Relaxed surfaces of Sr2Au17 (R-3m)

Miller indices refer to the conventional cell with roughly a = 9.6 Å, c = 14.0 Å. A slab's termination, or an adsorbate's site, needn't be the most stable one. Unless it was free, the lattice is the bulk crystal's, which may come from another functional.

A (22-43) slab (85 Au and 10 Sr atoms), relaxed in r2SCAN+rVV10:
95
Lattice="10.83 0 0 -4.2636 16.0894 0 0 0 26.1477" pbc="T T F"
Sr 8.013 2.164 8.019
Au 0.239 3.087 8.438
Au 2.412 1.305 8.635
Au 7.71 7.539 8.577
Au -0.214 11.403 8.601
Au 9.349 5.24 8.665
Au 1.231 5.667 8.673
Au -2.662 10.31 8.714
Au 10.649 0.407 8.821
Au 3.006 7.993 8.811
Au 1.693 13.458 8.808
Au 1.006 16.058 8.809
Au 4.886 2.714 8.923
Au 3.908 5.191 8.892
Au 2.564 10.66 8.922
Au 6.63 4.873 8.96
Au 5.176 9.776 9.039
Au 3.724 15.314 9.214
Sr -1.699 14.072 9.698
Sr -0.151 8.416 9.752
Au 5.295 7.114 10.314
Au 3.815 12.678 10.526
Au 2.154 3.437 10.595
Au 6.465 11.766 10.574
Au 5.969 14.443 10.793
Au 6.578 1.42 10.87
Au 8.423 3.624 10.907
Au 7.105 9.108 10.946
Au 3.825 1.077 10.977
Au 2.638 6.423 11.029
Au 1.167 11.864 10.986
Au 9.228 0.886 11.125
Au 8.052 6.341 11.134
Au -0.19 5.397 11.204
Au 1.142 0.479 11.346
Au -1.649 11.055 11.28
Au 1.021 14.737 11.468
Sr 3.686 9.642 11.889
Sr 5.191 4.216 11.969
Au -0.154 2.793 12.511
Au -1.774 8.451 12.741
Au -3.123 13.23 12.659
Au 3.483 15.114 12.766
Au 0.865 7.443 12.858
Au 6.267 7.357 12.925
Au 0.485 10.169 13.034
Au 1.727 4.762 13.074
Au -0.405 12.807 13.074
Au 5.01 12.807 13.074
Au -1.294 15.445 13.113
Au 8.018 2.168 13.223
Au 2.59 2.082 13.289
Au 5.228 1.074 13.406
Au 6.538 10.5 13.381
Au 2.313 12.384 13.489
Au 3.609 6.732 13.636
Sr 9.093 5.309 14.178
Sr 6.335 15.972 14.259
Au -1.83 10.877 14.68
Au 2.312 9.046 14.801
Au 3.644 4.128 14.944
Au 0.839 14.559 14.868
Au 6.233 3.183 15.013
Au 5.056 8.639 15.023
Au 0.817 3.102 15.119
Au 7.179 0.417 15.202
Au 5.861 5.901 15.241
Au -0.371 8.448 15.17
Au -1.977 13.75 15.162
Au 7.706 8.104 15.277
Au 4.052 11.171 15.355
Au 1.301 6.088 15.553
Au 6.205 12.936 15.622
Au 3.555 13.849 15.574
Au 8.989 2.411 15.834
Sr 3.606 1.109 16.395
Sr 0.889 11.542 16.449
Au 6.297 10.3 16.934
Au 4.845 15.838 17.109
Au 7.654 4.651 17.188
Au -1.432 6.811 17.225
Au -3.374 14.955 17.226
Au 0.448 1.532 17.336
Au -0.453 4.334 17.256
Au 3.635 9.118 17.327
Au -1.816 9.556 17.339
Au -2.502 12.156 17.34
Au 1.852 15.305 17.433
Au 2.223 3.858 17.475
Au 4.935 4.285 17.483
Au 1.043 8.22 17.513
Au -0.596 14.211 17.547
Au 6.574 1.986 17.571
Au 3.216 6.438 17.71
Sr 6.271 7.361 18.129

A (10-11) slab (34 Au and 4 Sr atoms), relaxed in r2SCAN+rVV10 with the first 14 atoms held:
38
Lattice="7.2394 0 0 -0.8612 7.188 0 0 0 29.284" pbc="T T F"
Au 5.948 1.146 11.995
Au 0.959 2.401 13.083
Sr 0.456 6.019 13.144
Au 4.108 5.95 13.083
Au 3.558 1.294 13.374
Au 5.517 3.501 13.374
Au 2.836 3.908 14.437
Au 6.421 0.726 14.847
Au 1.897 1.528 15.569
Au 0.236 3.736 15.569
Au 5.086 5.122 15.569
Au 2.697 6.509 15.569
Au 4.612 2.331 16.29
Au 0.098 6.337 16.7
Au -0.857 7.184 8.269
Au 2.646 0.912 8.378
Au 5.167 1.839 8.352
Au 0.663 2.726 8.431
Au 5.788 4.453 8.378
Au 3.75 6.205 8.431
Au 1.191 5.367 9.317
Sr 3.41 3.398 10.613
Au 1.131 0.975 10.724
Au 5.544 5.949 10.724
Au -0.284 3.589 10.926
Au 2.781 7.043 10.926
Au 0.191 1.747 17.747
Au 4.667 6.79 17.747
Au 2.866 0.652 18.027
Sr 2.49 4.214 17.996
Au 6.072 4.265 18.027
Au 5.072 1.923 19.253
Sr -0.345 6.73 20.21
Au 0.03 3.149 20.302
Au 3.255 6.784 20.302
Au 2.535 1.981 20.46
Au 4.713 4.436 20.46
Au 2.072 4.586 21.16

A (01-11) slab (85 Au and 10 Sr atoms), relaxed in r2SCAN+rVV10 with the first 32 atoms held:
95
Lattice="9.6098 0 0 -4.8049 16.245 0 0 0 28.2519" pbc="T T F"
Au 2.373 5.438 11.818
Au 7.237 5.438 11.818
Au -1.475 13.291 11.931
Au 1.475 13.291 11.931
Au 4.805 3.782 12.465
Au 0 4.438 12.816
Au 0 15.399 12.935
Au 4.805 10.116 13.053
Au 0 10.772 13.405
Au 3.329 1.263 13.938
Au 6.28 1.263 13.938
Sr 0 1.081 14.084
Au 2.402 3.859 14.126
Au 7.207 3.859 14.126
Au -2.432 9.116 14.052
Au 2.432 9.116 14.052
Au -2.951 11.981 14.126
Au 2.951 11.981 14.126
Sr 4.805 6.637 14.168
Au -2.432 14.847 14.2
Au 2.432 14.847 14.2
Au -1.475 6.454 14.314
Au 1.475 6.454 14.314
Au 0 13.191 14.847
Au 4.805 13.847 15.199
Au 0 8.563 15.317
Au 4.805 3.28 15.436
Au 0 3.936 15.787
Au -1.475 10.672 16.321
Au 1.475 10.672 16.321
Au 2.432 2.28 16.434
Au 7.178 2.28 16.434
Au 0 0.821 8.09
Au 0 7.798 8.67
Au 2.398 1.327 9.22
Au 7.211 1.327 9.22
Au -3.327 14.87 9.171
Au 3.327 14.87 9.171
Au 2.307 6.604 9.32
Au 7.303 6.604 9.32
Au -2.083 9.442 9.32
Au 2.083 9.442 9.32
Sr 0 4.062 9.383
Sr 0 14.752 9.415
Au 3.313 3.891 9.55
Au 6.297 3.891 9.55
Au -2.643 12.299 9.511
Au 2.643 12.299 9.511
Au 4.805 10.462 10.06
Au 0 11.312 10.292
Au 4.805 1.568 10.546
Au 4.805 6.007 10.494
Au 0 0.694 10.905
Au 3.363 8.092 11.575
Au 6.246 8.092 11.575
Au -2.334 16.008 11.633
Au 2.334 16.008 11.633
Au 1.926 2.582 11.72
Au 7.684 2.582 11.72
Sr 0 7.963 11.712
Au -2.354 10.686 11.751
Au 2.354 10.686 11.751
Sr 4.805 13.471 11.755
Au 2.879 5.136 16.535
Au 6.731 5.136 16.535
Sr 4.805 10.507 16.539
Au -2.396 13.266 16.518
Au 2.396 13.266 16.518
Au -2.341 7.971 16.624
Au 2.341 7.971 16.624
Sr 0 16.013 16.551
Au -3.359 15.883 16.672
Au 3.359 15.883 16.672
Au 4.805 7.034 17.339
Au 0 6.14 17.661
Au 0 1.718 17.762
Au 0 12.716 17.871
Au 4.805 13.685 18.215
Au 1.492 3.831 18.707
Au 8.117 3.831 18.707
Au -2.335 11.665 18.827
Au 2.335 11.665 18.827
Au 2.481 1.136 18.948
Au 7.129 1.136 18.948
Sr 4.805 3.661 18.885
Sr 0 9.178 18.861
Au -2.061 14.568 18.931
Au 2.061 14.568 18.931
Au 2.377 6.394 19.032
Au 7.233 6.394 19.032
Au 3.221 9.039 19.147
Au 6.389 9.039 19.147
Au 4.805 11.234 19.643
Au 0 16.234 19.601
Au 4.805 6.839 20.136

A (0001) slab (51 Au and 6 Sr atoms), relaxed in r2SCAN+rVV10 with the first 19 atoms held:
57
Lattice="9.6098 0 0 -4.8049 8.3224 0 0 0 28.0254" pbc="T T F"
Au 0 5.548 12.35
Au 2.373 1.37 13.094
Au 7.237 1.37 13.094
Au 4.805 5.583 13.094
Au 4.805 0 13.268
Au -2.402 4.161 13.268
Au 2.402 4.161 13.268
Au 0 2.74 13.441
Au -2.432 6.952 13.441
Au 2.432 6.952 13.441
Au 4.805 2.774 14.185
Sr 0 0 15.511
Au 3.329 0.219 15.593
Au 6.28 0.219 15.593
Au 1.854 2.774 15.593
Au 7.756 2.774 15.593
Au 3.329 5.33 15.593
Au 6.28 5.33 15.593
Sr 0 5.548 15.675
Au 0 0 7.98
Au 4.805 0.036 8.64
Au 0 2.755 8.551
Au 2.434 4.143 8.64
Au 7.176 4.143 8.64
Au -2.419 6.945 8.551
Au 2.419 6.945 8.551
Au 2.398 1.385 8.766
Au 7.212 1.385 8.766
Au 4.805 5.553 8.766
Au 0 5.548 9.407
Sr 4.805 2.774 10.715
Sr 0 0 11.034
Au -1.449 2.964 10.962
Au 1.449 2.964 10.962
Au -2.962 5.586 10.962
Au 2.962 5.586 10.962
Au -1.514 8.095 10.962
Au 1.514 8.095 10.962
Au 4.805 2.774 16.978
Au 0 2.856 17.685
Au -2.331 6.894 17.685
Au 2.331 6.894 17.685
Au 2.423 1.399 17.879
Au 7.187 1.399 17.879
Au 4.805 5.525 17.879
Au -2.364 4.183 18.286
Au 2.364 4.183 18.286
Au 0 8.278 18.286
Sr 0 5.548 20.098
Au -1.372 2.409 20.241
Au 1.372 2.409 20.241
Sr 4.805 2.774 20.188
Au -3.404 5.93 20.241
Au 3.404 5.93 20.241
Au -2.032 8.306 20.241
Au 2.032 8.306 20.241
Au 0 0 20.742

A (10-11) slab (68 Au and 8 Sr atoms), relaxed in r2SCAN+rVV10 with the first 28 atoms held:
76
Lattice="7.2394 0 0 1.7225 14.376 0 0 0 29.6946" pbc="T T F"
Au 1.292 1.146 12.405
Au 2.153 8.334 12.405
Au 6.281 2.401 13.493
Au 3.131 5.95 13.493
Au 7.142 9.589 13.493
Au 3.992 13.138 13.493
Sr 6.783 6.019 13.555
Sr 7.644 13.207 13.555
Au 3.681 1.294 13.784
Au 1.722 3.501 13.784
Au 4.542 8.482 13.784
Au 2.584 10.689 13.784
Au 4.404 3.908 14.847
Au 5.265 11.096 14.847
Au 0.818 0.726 15.258
Au 1.679 7.914 15.258
Au 5.342 1.528 15.979
Au 7.003 3.736 15.979
Au 2.153 5.122 15.979
Au 4.542 6.509 15.979
Au 6.203 8.716 15.979
Au 7.865 10.924 15.979
Au 3.014 12.31 15.979
Au 5.403 13.697 15.979
Au 2.627 2.331 16.7
Au 3.488 9.519 16.7
Au 7.142 6.337 17.111
Au 8.003 13.525 17.111
Au 4.979 10.835 8.319
Au 2.929 8.997 8.595
Au 7.199 0.02 8.673
Au 0.917 7.174 8.675
Au 5.488 8.088 8.745
Au 7.521 9.897 8.713
Au 2.329 11.663 8.744
Au 4.345 13.481 8.732
Au 4.588 0.977 8.785
Au 2.047 1.834 8.765
Au 1.492 4.45 8.795
Au 3.545 6.181 8.842
Au 6.583 2.766 8.855
Au 6.918 12.555 9.644
Au 6.107 5.42 9.748
Sr 3.845 3.401 11.026
Au 6.093 0.964 11.143
Au 1.713 5.95 11.133
Au 6.983 8.183 11.108
Au 2.549 13.138 11.117
Au 7.524 3.596 11.346
Au 4.47 7.061 11.335
Sr 4.7 10.605 11.293
Au 8.365 10.78 11.305
Au 5.311 14.196 11.311
Au 7.915 8.934 18.123
Au 3.46 14.008 18.12
Au 7.081 1.754 18.152
Au 2.569 6.788 18.17
Au 4.41 0.651 18.449
Sr 4.743 4.198 18.398
Sr 5.614 11.413 18.375
Au 1.161 4.268 18.451
Au 5.22 7.86 18.453
Au 2.043 11.473 18.462
Au 2.22 1.909 19.688
Au 2.938 9.105 19.706
Sr 7.523 6.796 20.613
Au 7.878 10.45 20.609
Sr 8.571 13.906 20.578
Au 7.236 3.123 20.726
Au 3.975 6.794 20.713
Au 4.964 13.826 20.652
Au 5.457 9.366 20.848
Au 3.575 11.561 20.836
Au 4.756 1.913 20.889
Au 2.502 4.452 20.878
Au 5.161 4.564 21.509

A (12-32) slab (68 Au and 8 Sr atoms), relaxed in r2SCAN+rVV10 with the first 29 atoms held:
76
Lattice="10.83 0 0 1.1514 11.9763 0 0 0 27.3219" pbc="T T F"
Au 1.83 4.531 11.702
Au 4.106 6.349 11.674
Sr 7.917 10.529 11.716
Au 10.83 2.368 11.9
Au 2.707 1.928 12.227
Au 8.122 1.928 12.227
Au 5.415 1.488 12.554
Sr 9.479 5.302 12.739
Au 2.461 9.483 12.78
Au 4.736 11.301 12.753
Au 10.555 8.541 13.118
Au 5.14 8.589 13.082
Au 10.772 11.546 13.082
Au 4.106 3.981 13.435
Au 5.991 5.988 13.661
Au 7.876 7.995 13.887
Au 1.209 0.43 14.24
Au 1.426 3.435 14.204
Au 6.841 3.387 14.24
Au 9.521 2.494 14.541
Au 7.245 0.675 14.569
Sr 2.502 6.674 14.583
Au 6.566 10.489 14.767
Au 3.859 10.049 15.095
Au 9.274 10.049 15.095
Au 1.151 9.609 15.422
Sr 4.064 1.447 15.606
Au 7.876 5.627 15.648
Au 10.151 7.445 15.62
Au 4.669 1.608 7.965
Au 3.875 11.676 7.956
Au 1.408 10.881 8.475
Au 6.821 11.068 8.556
Au 1.003 8.071 8.758
Au 9.431 10.251 8.829
Au 7.308 8.467 8.934
Sr 1.504 2.512 9.011
Au 5.45 6.403 9.081
Au 2.727 5.924 9.212
Au 4.511 3.859 9.366
Au 8.113 5.738 9.438
Au 10.866 5.407 9.586
Au 6.68 1.853 9.836
Sr 4.018 9.145 9.823
Au 9.101 3.323 9.908
Au 9.347 0.569 10.076
Au 4.074 0.439 10.333
Au 9.532 7.826 10.598
Au 11.303 9.932 10.868
Au 2.411 11.88 11.043
Au 6.427 4.226 11.416
Au 6.877 7.273 11.38
Au 1.461 7.228 11.459
Au 10.513 4.756 15.861
Au 5.469 7.763 15.928
Au 5.104 4.723 15.95
Au 9.47 0.13 16.333
Au 0.649 2.056 16.46
Au 2.429 4.139 16.74
Au 7.873 11.147 17.135
Au 2.575 11.417 17.224
Au 2.912 8.672 17.408
Sr 7.902 2.968 17.498
Au 5.281 10.276 17.518
Au 1.102 6.596 17.734
Au 7.533 8.45 17.773
Au 3.813 6.227 17.906
Au 9.216 6.263 18.081
Au 6.499 5.872 18.168
Sr 10.565 9.522 18.329
Au 2.589 1.684 18.443
Au 4.702 3.545 18.388
Au 5.215 0.89 18.589
Au 10.847 3.979 18.551
Au 10.535 1.14 18.837
Au 7.978 0.418 19.172

A (12-32) slab (68 Au and 8 Sr atoms), relaxed in r2SCAN+rVV10 with the first 29 atoms held:
76
Lattice="10.83 0 0 1.1514 11.9763 0 0 0 26.5527" pbc="T T F"
Au 6.841 7.291 11.337
Au 6.624 4.286 11.372
Au 1.426 7.243 11.372
Au 1.83 4.531 11.702
Au 4.106 6.349 11.674
Sr 7.917 10.529 11.716
Au 10.83 2.368 11.9
Au 2.707 1.928 12.227
Au 8.122 1.928 12.227
Au 5.415 1.488 12.554
Sr 9.479 5.302 12.739
Au 2.461 9.483 12.78
Au 4.736 11.301 12.753
Au 10.555 8.541 13.118
Au 5.14 8.589 13.082
Au 10.772 11.546 13.082
Au 4.106 3.981 13.435
Au 5.991 5.988 13.661
Au 7.876 7.995 13.887
Au 1.209 0.43 14.24
Au 1.426 3.435 14.204
Au 6.841 3.387 14.24
Au 9.521 2.494 14.541
Au 7.245 0.675 14.569
Sr 2.502 6.674 14.583
Au 6.566 10.489 14.767
Au 3.859 10.049 15.095
Au 9.274 10.049 15.095
Au 1.151 9.609 15.422
Au 3.993 11.769 7.937
Au 4.672 1.856 8.145
Au 1.521 10.922 8.457
Au 6.789 11.107 8.487
Au 6.498 3.782 8.607
Au 0.892 8.18 8.684
Au 9.433 10.298 8.82
Au 7.285 8.513 8.9
Sr 1.358 2.442 8.959
Au 5.414 6.372 9.028
Au 2.689 6.166 9.102
Au 8.156 5.826 9.32
Au 10.874 5.416 9.601
Au 6.908 1.275 9.799
Sr 4.036 9.169 9.784
Au 9.071 3.317 9.865
Au 4.025 3.906 9.956
Au 9.535 0.568 10.109
Au 4.097 0.433 10.351
Au 9.507 7.833 10.586
Au 11.31 9.929 10.853
Au 2.454 11.854 11.069
Sr 4.045 1.404 15.583
Au 7.92 5.594 15.613
Au 10.112 7.455 15.644
Au 5.108 4.709 15.935
Au 10.535 4.758 15.868
Au 5.494 7.767 15.935
Au 0.635 2.023 16.418
Au 9.386 0.116 16.508
Au 2.425 4.13 16.732
Au 7.962 11.22 17.198
Au 2.589 11.411 17.239
Au 2.938 8.671 17.407
Sr 7.843 2.812 17.535
Au 5.359 10.257 17.484
Au 1.118 6.579 17.715
Au 7.597 8.461 17.743
Au 3.829 6.217 17.878
Au 6.525 5.855 18.121
Au 9.229 6.235 18.091
Sr 10.598 9.449 18.31
Au 5.052 0.834 18.421
Au 4.728 3.532 18.369
Au 2.512 1.814 18.484
Au 10.799 3.943 18.557
Au 10.583 1.157 18.802

A (11-23) slab (68 Au and 8 Sr atoms), relaxed in r2SCAN+rVV10 with the first 26 atoms held:
76
Lattice="7.2394 0 0 -0.8612 15.3742 0 0 0 27.9001" pbc="T T F"
Au 0.959 14.656 11.576
Au 5.948 9.546 11.701
Au 3.697 4.436 11.825
Au 1.097 5.552 12.082
Au 6.378 0.121 12.345
Au 3.558 10.774 12.345
Au 6.421 12.353 12.36
Au 4.97 2.425 13.226
Sr 1.318 2.457 13.312
Au 0.959 10.095 13.268
Au 5.948 5.041 13.372
Sr 3.338 7.625 13.431
Au 1.897 12.728 13.372
Au -0.314 7.657 13.517
Au 2.836 15.361 13.475
Au 5.517 9.961 14.398
Au 4.612 13.103 14.383
Au 0.236 14.682 14.398
Au 3.558 4.53 14.661
Au 0.959 5.646 14.918
Au 5.948 0.536 15.042
Au 2.836 10.8 15.167
Au 0.236 11.916 15.424
Au 3.558 1.764 15.687
Au 6.421 3.343 15.701
Au 5.517 6.485 15.687
Au 6.664 0.119 7.754
Au 6.25 12.57 7.798
Au 1.795 1.757 7.864
Au 6.161 9.894 8.229
Au 6.472 2.801 8.289
Au 1.103 14.4 8.449
Au 5.234 7.325 8.524
Au 0.769 7.972 8.529
Au 3.677 13.768 8.506
Au 4.516 4.533 9.013
Au -0.066 5.431 9.04
Au 1.955 3.699 9.828
Au 2.708 6.419 9.822
Sr 1.3 11.421 9.879
Sr 4.193 1.232 10.006
Au 4.762 11.484 9.95
Au 3.64 8.976 10.115
Au 6 14.001 10.104
Au 0.598 1.336 10.325
Au 6.381 3.585 11.053
Au 5.447 6.742 11.196
Au 1.152 8.333 11.173
Au 3.536 13.576 11.351
Au 4.108 8.759 16.536
Au 1.007 1.08 16.645
Sr 0.425 8.804 16.735
Au 5.065 11.435 16.713
Au 1.889 3.686 16.759
Au 2.827 6.361 16.839
Sr 2.544 13.986 16.798
Au 6.074 14.038 16.838
Au 4.586 4.158 17.637
Au 0.151 5.592 17.628
Au 5.597 1.103 17.69
Au 2.661 10.852 17.959
Au 0.021 12.061 18.285
Au 5.049 6.94 18.522
Au 2.913 1.761 18.584
Au 0.438 2.803 19.089
Au 5.309 9.75 19.053
Au 2.77 8.233 19.198
Au 4.726 12.745 19.209
Au 0.214 7.389 19.778
Au 0.773 10.008 19.82
Sr -0.311 15.073 19.793
Au 3.44 15.106 19.782
Sr 2.564 5.052 19.914
Au 2.061 12.798 19.865
Au 5.121 2.434 20.047
Au 6.169 4.905 20.026

A (10-10) slab (68 Au and 8 Sr atoms), relaxed in r2SCAN+rVV10:
76
Lattice="9.6098 0 0 0 13.9513 0 0 0 26.4965" pbc="T T F"
Au 6.341 11.359 8.027
Au 3.718 11.938 8.013
Au 6.518 6.481 8.247
Au 3.945 5.842 8.52
Au 7.94 9.213 8.924
Au 8.212 4.432 9.01
Au 1.488 4.683 9.011
Au 9.548 11.509 8.975
Au 1.765 13.828 8.984
Sr 5.247 0.333 9.088
Au 0.271 2.238 9.14
Au 9.424 6.882 9.053
Sr 4.65 9.001 9.106
Au 1.301 9.196 9.125
Au 5.433 3.707 9.265
Au 8.499 13.865 9.649
Au 2.913 2.361 9.802
Au 2.362 11.462 10.325
Au 2.3 7.019 10.376
Au 7.433 2.301 10.528
Au 7.245 11.42 10.589
Au 7.253 7.213 10.732
Au 3.353 4.608 11.435
Au 2.912 0.109 11.645
Au 4.748 11.915 11.746
Au 4.87 2.185 11.827
Au 6.403 4.691 11.769
Au 6.705 0.009 11.945
Au 0.151 1.364 11.865
Sr 0.015 4.713 11.909
Au 4.76 6.939 11.936
Au 3.186 9.273 11.908
Sr 9.482 9.227 11.967
Au 9.457 12.51 12.044
Au 6.114 9.333 12.231
Au 2.424 2.519 13.053
Au 2.313 6.789 13.13
Au 2.278 11.646 13.085
Au 7.118 2.512 13.367
Au 7.229 6.782 13.443
Au 7.083 11.606 13.411
Au 1.309 13.919 14.266
Sr 4.677 0.073 14.529
Au 4.652 10.742 14.452
Au 7.991 0.028 14.588
Au 9.565 2.361 14.56
Sr 4.82 4.588 14.587
Au 4.956 7.937 14.632
Au 1.9 9.292 14.552
Au 1.598 4.61 14.728
Au 0.065 7.116 14.669
Au 9.553 11.337 14.75
Au 7.716 9.192 14.851
Au 8.158 4.693 15.062
Au 2.448 2.088 15.765
Au 2.44 11.832 15.908
Au 2.629 7 15.969
Au 7.105 2.282 16.12
Au 7.167 11.79 16.171
Au 7.717 6.94 16.695
Au 3.694 9.387 16.848
Au 0.628 5.594 17.232
Au 6.106 0.105 17.372
Sr 9.455 0.3 17.39
Au 4.62 2.419 17.444
Au 5.076 7.063 17.357
Sr 0.442 8.968 17.408
Au 6.293 4.618 17.485
Au 3.408 4.869 17.486
Au 6.57 9.424 17.512
Au 4.743 11.743 17.522
Au 3.135 0.088 17.572
Au 8.75 3.459 17.977
Au 1.714 2.819 18.25
Au 8.523 11.314 18.484
Au 1.536 11.893 18.469

A (11-20) slab (51 Au and 6 Sr atoms), relaxed in r2SCAN+rVV10 with the first 19 atoms held:
57
Lattice="7.2394 0 0 1.7225 10.6921 0 0 0 28.3393" pbc="T T F"
Au 1.409 1.627 12.505
Sr 5.061 1.719 12.505
Au 7.196 4.267 12.505
Au 4.481 5.346 12.505
Au 1.766 6.425 12.505
Sr 3.901 8.973 12.505
Au 7.553 9.065 12.505
Au 2.82 3.704 13.98
Au 6.142 6.988 13.98
Au 0 0 14.359
Au 2.681 1.013 14.878
Au 0.431 2.673 14.907
Au 5.419 4.333 14.937
Au 3.543 6.359 14.937
Au 1.292 8.019 14.907
Au 6.281 9.679 14.878
Au 0.861 5.346 15.456
Au 5.281 1.642 15.834
Au 3.681 9.051 15.834
Au 3.62 0 7.582
Au 6.858 3.515 7.636
Au 2.104 7.178 7.636
Au 1.015 1.012 7.816
Sr 3.019 3.492 7.817
Sr 5.943 7.2 7.817
Au 7.947 9.68 7.816
Au 5.379 1.539 9.001
Au 3.583 9.153 9.001
Au 0.861 5.346 9.34
Au 5.368 4.291 9.95
Au 3.594 6.401 9.95
Au 2.788 1.085 10.181
Au 7.625 2.69 10.183
Au 1.337 8.002 10.183
Au 6.174 9.607 10.181
Au 0 0 10.692
Au 2.75 3.815 11.03
Au 6.212 6.877 11.03
Au 0.93 1.072 17.181
Au 8.032 9.621 17.181
Au 3.62 0 17.342
Sr 3.03 3.636 17.265
Au 6.651 3.694 17.328
Au 2.311 6.998 17.328
Sr 5.932 7.056 17.265
Au 5.127 1.81 19.073
Au 3.835 8.882 19.073
Au 0.861 5.346 19.208
Au 0 0 19.668
Au 2.577 0.927 19.735
Au 0.493 2.682 19.683
Au 8.469 8.01 19.683
Au 6.384 9.765 19.735
Au 5.529 4.476 19.752
Au 3.433 6.216 19.752
Au 3.021 3.559 20.306
Au 5.941 7.133 20.306

A (21-31) slab (68 Au and 8 Sr atoms), relaxed in r2SCAN+rVV10 with the first 28 atoms held:
76
Lattice="7.2394 0 0 2.5837 16.7425 0 0 0 27.3239" pbc="T T F"
Au 7.865 15.981 11.361
Au 3.543 4.014 11.855
Au 8.919 12.951 11.993
Au 0.861 2.895 12.061
Au 1.292 5.613 12.303
Au 6.203 13.985 12.303
Au 1.722 8.331 12.545
Au 3.488 15.018 12.612
Au 6.281 7.212 12.751
Au 4.542 11.989 13.245
Sr 3.04 0.717 13.344
Au 4.404 9.153 13.332
Au 6.692 0.805 13.37
Au 3.681 6.335 13.487
Au 2.153 10.734 13.837
Au 7.865 15.134 14.187
Au 2.27 3.922 14.304
Sr 5.922 4.01 14.33
Au 7.142 12.316 14.342
Au 7.003 9.48 14.429
Au 5.265 14.257 14.923
Au 8.057 6.451 15.062
Au 2.584 13.138 15.13
Au 5.342 7.484 15.371
Au 3.014 15.856 15.371
Au 0.861 1.831 15.613
Au 2.627 8.518 15.681
Au 5.419 0.712 15.819
Au 1.621 6.814 8.013
Au 1.082 0.549 8.275
Au 6.375 8.567 8.305
Sr 5.098 0.3 8.38
Au 6.904 11.34 8.436
Au 6.953 2.872 8.528
Au 6.379 5.649 8.452
Au 4.413 10.337 8.806
Au 1.814 9.386 8.917
Au 4.447 3.848 9.07
Au 2.203 12.115 9.189
Au 1.807 4.517 9.522
Au 2.686 14.812 9.483
Au 7.322 13.798 9.628
Au 2.829 1.837 10.065
Au 4.725 12.847 10.149
Au 5.318 15.692 10.134
Sr 3.95 7.191 10.2
Au 7.601 7.329 10.369
Au 0.515 0.452 10.893
Au 5.426 2.076 11.239
Au 6.107 4.843 11.196
Au 3.14 10.481 11.241
Sr 6.786 10.486 11.332
Au 3.647 5.484 16.289
Sr 4.782 10.995 16.325
Au 3.538 2.639 16.433
Au 8.384 10.929 16.416
Au 5.443 16.6 16.472
Au 1.196 4.261 16.783
Au 3.703 14.244 17.434
Au 6.221 5.735 17.536
Au 6.832 8.574 17.54
Sr 7.64 14.277 17.509
Au 6.129 2.85 17.619
Au 4.225 7.615 18.044
Au 7.22 0.108 18.099
Au 1.617 6.605 18.241
Au 2.124 9.299 18.502
Au 4.579 0.785 18.602
Au 2.594 12.029 18.581
Au 7.209 11.096 18.879
Au 2.062 1.773 19.068
Au 4.703 10.08 19.197
Au 5.216 12.866 19.2
Au 5.168 15.723 19.178
Sr 3.871 4.395 19.283
Au 0.665 4.084 19.402

A (01-12) slab (34 Au and 4 Sr atoms), relaxed in r2SCAN+rVV10:
38
Lattice="7.2394 0 0 0 9.6098 0 0 0 26.0921" pbc="T T F"
Au 6.998 2.631 7.975
Au 4.311 6.366 8.739
Sr 4.175 0.025 8.775
Au 4.591 3.482 8.845
Au 6.849 5.265 8.827
Au 0.626 0.025 8.931
Au 2.065 2.29 9.309
Au 1.694 7.175 9.263
Au 6.352 7.675 10.184
Au 2.671 4.766 10.319
Au 6.416 1.844 10.481
Au 3.589 7.212 11.338
Au 5.758 4.621 11.442
Au 3.761 2.399 11.466
Au 4.987 9.522 11.918
Au 1.07 6.168 12.011
Au 1.149 3.244 12.05
Sr 1.248 9.529 12.154
Au 5.872 7.053 12.909
Au 6.023 2.248 13.183
Sr 3.407 4.724 13.938
Au 3.507 8.049 14.042
Au 3.586 1.363 14.081
Au 6.908 4.718 14.175
Au 0.895 7.204 14.626
Au 6.137 9.426 14.65
Au 1.067 2.407 14.755
Au 5.479 6.649 15.611
Au 1.985 9.571 15.774
Au 5.543 2.87 15.908
Au 2.962 2.37 16.829
Au 2.591 7.094 16.783
Au 4.03 4.83 17.161
Au 0.065 8.287 17.247
Au 5.046 0.46 17.265
Sr 0.48 4.83 17.317
Au 0.345 1.561 17.353
Au 4.897 7.436 18.117
